Relaxed structures: Cmc21 Sr2Nb2O7(010) on P-4m2 Si3Ge(112) [diamond structure (110)]

2 cells of Sr2Nb2O7(010) on 1 of Si3Ge(112), with [001] along [1-10]; the film is strained by −2.1% and −4.2% in the plane and +3.0% along its normal. The learned potential PET-MAD placed the film on the substrate, for up to three pairs of terminations. DFT then relaxed up to 6 Å on each side of the interface, with the rest of the substrate held and the rest of the film rigid, and the same atoms of each slab alone.

The interface (12 Ge, 4 H, 16 Nb, 56 O, 36 Si and 16 Sr atoms), relaxed in r2SCAN+rVV10:
140
Lattice="5.4703 0 0 0 7.7543 0 0 0 64" pbc="T T F"
H 0.528 3.796 7.137
H 3.625 5.804 7.121
H 3.58 1.839 7.152
H 0.485 7.722 7.164
Si 1.407 3.798 8.345
Si 2.723 1.865 8.378
Ge 2.717 5.775 8.362
Si 1.353 7.719 8.381
Si 4.115 1.853 10.265
Ge 0.006 3.818 10.274
Si 4.096 5.774 10.3
Si 5.467 7.686 10.293
Ge 2.735 1.874 12.217
Si 1.366 3.836 12.24
Si 2.737 5.747 12.221
Si 1.374 7.663 12.197
Si 4.103 5.724 14.134
Si 4.103 1.885 14.173
Si 0 3.805 14.154
Ge 0 7.682 14.154
Si 2.735 1.875 16.092
Si 1.368 3.794 16.073
Ge 2.735 5.752 16.092
Si 1.368 7.71 16.111
Si 4.103 1.865 18.012
Ge 0 3.823 18.031
Si 4.103 5.781 18.05
Si 0 7.7 18.031
Ge 2.735 1.893 19.969
Si 1.368 3.851 19.989
Si 2.735 5.77 19.969
Si 1.368 7.69 19.95
Si 4.103 1.922 21.927
Si 0 3.841 21.908
Si 4.103 5.76 21.889
Ge 0 7.718 21.908
Si 2.735 1.911 23.846
Si 1.368 3.831 23.827
Ge 2.735 5.789 23.846
Si 1.368 7.746 23.866
Si 5.431 7.727 25.741
Si 4.082 1.902 25.807
Ge 0.006 3.844 25.764
Si 4.089 5.791 25.846
Si 1.314 7.693 27.624
Si 1.373 3.866 27.729
Ge 2.722 1.863 27.812
Si 2.717 5.826 27.801
Si 5.188 3.853 29.344
Si 4.241 1.74 29.714
Si 4.187 5.941 29.698
Ge 0.307 7.694 29.733
O 3.541 1.754 31.275
Sr 2.165 3.832 31.281
O 3.524 5.919 31.278
O 0.75 2.151 32.279
O 0.746 5.513 32.279
Sr 1.956 7.71 32.373
Nb 4.627 1.951 33.049
Nb 4.623 5.717 33.045
O 4.645 7.712 33.14
O 4.008 3.834 33.192
O 2.787 1.601 34.332
O 2.786 6.068 34.333
O 5.421 1.967 34.874
O 5.421 5.703 34.872
Nb 1.692 1.877 35.812
Nb 1.69 5.791 35.812
O 1.683 3.834 35.985
Sr 4.372 7.712 35.973
Sr 4.396 3.837 36.087
O 1.474 7.711 36.137
O 3.103 1.891 37.183
O 3.103 5.768 37.183
O 0.372 1.898 37.574
O 0.372 5.775 37.574
O 4.312 3.842 38.683
O 4.312 7.719 38.683
Sr 1.676 3.845 38.773
Sr 1.676 7.722 38.773
Nb 4.447 1.921 38.958
Nb 4.447 5.798 38.958
O 2.758 1.892 39.912
O 2.758 5.769 39.912
O 0.102 1.883 40.399
O 0.102 5.76 40.399
O 1.653 3.834 41.5
O 1.653 7.712 41.5
Nb 1.871 1.903 41.79
Nb 1.871 5.78 41.79
O 3.37 1.898 42.816
O 3.37 5.775 42.816
Sr 4.805 3.843 43.132
Sr 4.805 7.72 43.132
O 0.736 1.899 43.273
O 0.736 5.776 43.273
O 3.467 3.836 45.207
O 3.467 7.714 45.207
Sr 2.065 1.901 45.349
Sr 2.065 5.778 45.349
O 0.63 3.832 45.659
O 0.63 7.709 45.659
Nb 4.604 3.834 46.688
Nb 4.604 7.711 46.688
O 4.394 1.893 46.977
O 4.394 5.771 46.977
O 2.839 3.826 48.082
O 2.839 7.703 48.082
O 0.022 3.829 48.568
O 0.022 7.706 48.568
Nb 1.711 3.863 49.522
Nb 1.711 7.74 49.522
Sr 4.409 1.903 49.703
Sr 4.409 5.781 49.703
O 1.577 1.904 49.792
O 1.577 5.782 49.792
O 3.103 3.829 50.907
O 3.103 7.706 50.907
O 0.372 3.837 51.298
O 0.372 7.714 51.298
O 4.322 1.898 52.409
O 4.322 5.775 52.409
Sr 1.663 1.902 52.498
Sr 1.663 5.779 52.498
Nb 4.42 3.838 52.675
Nb 4.42 7.715 52.675
O 2.744 3.839 53.609
O 2.744 7.716 53.609
O 0.049 3.834 54.158
O 0.049 7.711 54.158
O 1.753 1.901 55.186
O 1.753 5.778 55.186
Nb 1.907 3.839 55.583
Nb 1.907 7.716 55.583
Sr 4.806 1.901 56.193
Sr 4.806 5.779 56.193
O 3.433 3.838 56.534
O 3.433 7.715 56.534
O 0.661 3.836 56.899
O 0.661 7.713 56.899

The strained slab of Cmc21 Sr2Nb2O7(010) alone (16 Nb, 56 O and 16 Sr atoms), relaxed in r2SCAN+rVV10:
88
Lattice="5.4703 0 0 0 7.7543 0 0 0 40.32" pbc="T T F"
Sr 2.224 7.713 7.448
O 3.39 2.085 7.53
O 3.39 5.588 7.53
O 0.661 1.669 7.983
O 0.661 6.004 7.983
Sr 1.88 3.836 8.434
Nb 4.585 1.871 8.896
Nb 4.585 5.802 8.897
O 4.815 3.836 9.216
O 4.074 7.714 9.226
O 2.823 2.227 10.351
O 2.822 5.446 10.35
O 0.009 1.807 10.835
O 0.008 5.865 10.836
Nb 1.679 1.92 11.775
Nb 1.679 5.755 11.775
Sr 4.375 3.838 11.899
O 1.704 7.713 11.955
Sr 4.394 7.715 12.01
O 1.447 3.836 12.117
O 3.09 1.892 13.154
O 3.09 5.769 13.154
O 0.359 1.9 13.545
O 0.359 5.777 13.545
Sr 1.662 3.846 14.744
O 4.298 3.844 14.654
Sr 1.662 7.724 14.744
O 4.298 7.721 14.654
Nb 4.433 1.923 14.929
Nb 4.433 5.8 14.929
O 2.745 1.894 15.883
O 2.745 5.771 15.883
O 0.088 1.885 16.37
O 0.088 5.762 16.37
O 1.64 3.836 17.471
O 1.64 7.713 17.471
Nb 1.858 1.905 17.761
Nb 1.858 5.782 17.761
O 3.357 1.899 18.787
O 3.357 5.776 18.787
Sr 4.791 3.845 19.103
Sr 4.791 7.722 19.103
O 0.722 1.901 19.244
O 0.722 5.778 19.244
O 3.454 3.838 21.178
O 3.454 7.715 21.178
Sr 2.052 1.902 21.32
Sr 2.052 5.779 21.32
O 0.617 3.833 21.63
O 0.617 7.71 21.63
Nb 4.59 3.836 22.659
Nb 4.59 7.713 22.659
O 4.38 1.895 22.948
O 4.38 5.772 22.948
O 2.826 3.827 24.053
O 2.826 7.705 24.053
O 0.009 3.831 24.539
O 0.009 7.708 24.539
Nb 1.697 3.865 25.493
Nb 1.697 7.742 25.493
Sr 4.395 1.905 25.674
Sr 4.395 5.782 25.674
O 1.564 1.906 25.763
O 1.564 5.783 25.763
O 3.09 3.831 26.878
O 3.09 7.708 26.878
O 0.359 3.839 27.269
O 0.359 7.716 27.269
O 4.309 1.899 28.38
O 4.309 5.776 28.38
Sr 1.649 1.903 28.469
Sr 1.649 5.781 28.469
Nb 4.406 3.839 28.646
Nb 4.406 7.717 28.646
O 2.73 3.84 29.58
O 2.73 7.717 29.58
O 0.036 3.835 30.129
O 0.036 7.712 30.129
O 1.739 1.902 31.157
O 1.739 5.779 31.157
Nb 1.894 3.84 31.554
Nb 1.894 7.717 31.554
Sr 4.793 1.903 32.164
Sr 4.793 5.78 32.164
O 3.42 3.839 32.505
O 3.42 7.717 32.505
O 0.647 3.838 32.87
O 0.647 7.715 32.87
